Relaxed structures from a DFT study of perovskite SrTiO3 with 1 Mg for Sr in 4 formula units; stress-free

They can include metastable forms, forms that only their symmetry keeps from distorting, and reference structures, such as a clean host or a free molecule. Many lattices were held, and may come from another functional. Learned potentials proposed many of the starting structures, and made any amorphous part.

A crystal, started in the perovskite structure (MgSr3Ti4O12), loosely relaxed in PBEsol with the lattice free:
{"group": "Cm", "cell": {"a": 7.878, "b": 7.619, "c": 7.853, "beta": 91.33}, "sites": [["Mg", "2a", 0.415, 0.5, 0.5752], ["O", "2a", 0.2177, 0.5, 0.7591], ["O", "2a", 0.2591, 0.5, 0.2134], ["O", "2a", 0.2592, 0, 0.261], ["O", "2a", 0.305, 0, 0.7269], ["O", "4b", 0.0076, 0.1963, 0.7337], ["O", "4b", 0.0104, 0.2576, 0.2399], ["O", "4b", 0.2556, 0.2293, 0.9888], ["O", "4b", 0.269, 0.2893, 0.4945], ["Sr", "2a", 0.4951, 0.5, 0.0167], ["Sr", "2a", 0.498, 0, 0.0093], ["Sr", "2a", 0.4983, 0, 0.4921], ["Ti", "4b", 0.2358, 0.2387, 0.7557], ["Ti", "4b", 0.2451, 0.252, 0.26]]}

A crystal, started in the perovskite structure (MgSr3Ti4O12), relaxed in PBEsol with the lattice free:
{"group": "Pm", "cell": {"a": 5.452, "b": 7.664, "c": 5.601, "beta": 92.36}, "sites": [["Mg", "1b", 0.0312, 0.5, 0.8738], ["O", "1a", 0.5319, 0, 0.9851], ["O", "1a", 0.9395, 0, 0.5229], ["O", "1b", 0.027, 0.5, 0.504], ["O", "1b", 0.3908, 0.5, 0.0107], ["O", "2c", 0.2083, 0.2177, 0.2329], ["O", "2c", 0.2623, 0.2352, 0.7264], ["O", "2c", 0.6982, 0.2625, 0.2888], ["O", "2c", 0.7718, 0.301, 0.8069], ["Sr", "1a", 0.0003, 0, 0.9607], ["Sr", "1a", 0.484, 0, 0.4763], ["Sr", "1b", 0.4933, 0.5, 0.4938], ["Ti", "2c", 0.5029, 0.2566, 0.9847], ["Ti", "2c", 0.9974, 0.248, 0.4658]]}

A crystal, started in the perovskite structure (MgSr3Ti4O12), relaxed in r2SCAN+rVV10 with the lattice free:
{"group": "Pm", "cell": {"a": 5.455, "b": 7.677, "c": 5.605, "beta": 92.28}, "sites": [["Mg", "1b", 0.0309, 0.5, 0.872], ["O", "1a", 0.5303, 0, 0.9832], ["O", "1a", 0.9417, 0, 0.5224], ["O", "1b", 0.0255, 0.5, 0.504], ["O", "1b", 0.3903, 0.5, 0.0109], ["O", "2c", 0.2093, 0.2185, 0.2337], ["O", "2c", 0.262, 0.2369, 0.7268], ["O", "2c", 0.6995, 0.2617, 0.2876], ["O", "2c", 0.7716, 0.3013, 0.8064], ["Sr", "1a", 0.4838, 0, 0.479], ["Sr", "1a", 0.9996, 0, 0.9629], ["Sr", "1b", 0.4931, 0.5, 0.4933], ["Ti", "2c", 0.5025, 0.257, 0.9849], ["Ti", "2c", 0.9974, 0.2483, 0.4659]]}

A crystal, started in the perovskite structure (MgSr3Ti4O12), relaxed in LDA with the lattice free:
{"group": "Pm", "cell": {"a": 5.392, "b": 7.613, "c": 5.512, "beta": 91.55}, "sites": [["Mg", "1b", 0.028, 0.5, 0.8772], ["O", "1a", 0.532, 0, 0.9839], ["O", "1a", 0.9384, 0, 0.5231], ["O", "1b", 0.0301, 0.5, 0.5033], ["O", "1b", 0.3892, 0.5, 0.0077], ["O", "2c", 0.2119, 0.2174, 0.232], ["O", "2c", 0.2631, 0.2338, 0.7257], ["O", "2c", 0.7001, 0.2629, 0.2869], ["O", "2c", 0.7743, 0.3007, 0.8024], ["Sr", "1a", 0.4826, 0, 0.4765], ["Sr", "1a", 0.998, 0, 0.965], ["Sr", "1b", 0.4934, 0.5, 0.4959], ["Ti", "2c", 0.4995, 0.2559, 0.9857], ["Ti", "2c", 0.9952, 0.2485, 0.47]]}
